Relaxed crystal structures

CaPd6Sn4 (P-6m2), relaxed in r2SCAN+rVV10:
{"group": "P-6m2", "cell": {"a": 7.659, "c": 4.109}, "sites": [["Ca", "1a", 0, 0, 0], ["Pd", "3j", 0.5366, 0.4634, 0], ["Pd", "3k", 0.2029, 0.7971, 0.5], ["Sn", "1c", "1/3", "2/3", 0], ["Sn", "3k", 0.8096, 0.1904, 0.5]]}

CaPd6Sn4 (R-3m), relaxed in r2SCAN+rVV10:
{"group": "R-3m", "cell": {"a": 5.654, "c": 21.868}, "sites": [["Ca", "3a", 0, 0, 0], ["Pd", "18h", 0.497, 0.503, 0.1011], ["Sn", "6c", 0, 0, 0.3309], ["Sn", "6c", 0, 0, 0.1356]]}

CaPdSn (Pnma), relaxed in r2SCAN+rVV10:
{"group": "Pnma", "cell": {"a": 7.311, "b": 4.611, "c": 7.95}, "sites": [["Ca", "4c", 0.0194, 0.25, 0.1876], ["Pd", "4c", 0.2917, 0.25, 0.8948], ["Sn", "4c", 0.169, 0.25, 0.5741]]}

HoTi6Sn4 (R-3m), relaxed in r2SCAN+rVV10:
{"group": "R-3m", "cell": {"a": 5.776, "c": 22.763}, "sites": [["Ho", "3a", 0, 0, 0], ["Ti", "18h", 0.1612, 0.8388, 0.4379], ["Sn", "6c", 0, 0, 0.1284], ["Sn", "6c", 0, 0, 0.332]]}

CaNb6Sn6 (P6/mmm), relaxed in r2SCAN+rVV10:
{"group": "P6/mmm", "cell": {"a": 5.773, "c": 9.675}, "sites": [["Ca", "1a", 0, 0, 0], ["Nb", "6i", 0.5, 0, 0.2508], ["Sn", "2c", "1/3", "2/3", 0], ["Sn", "2d", "1/3", "2/3", 0.5], ["Sn", "2e", 0, 0, 0.3097]]}

CaRh6Sn4 (P-6m2), relaxed in r2SCAN+rVV10:
{"group": "P-6m2", "cell": {"a": 7.544, "c": 4.015}, "sites": [["Ca", "1a", 0, 0, 0], ["Rh", "3j", 0.5343, 0.4657, 0], ["Rh", "3k", 0.2026, 0.7974, 0.5], ["Sn", "1c", "1/3", "2/3", 0], ["Sn", "3k", 0.8053, 0.1947, 0.5]]}
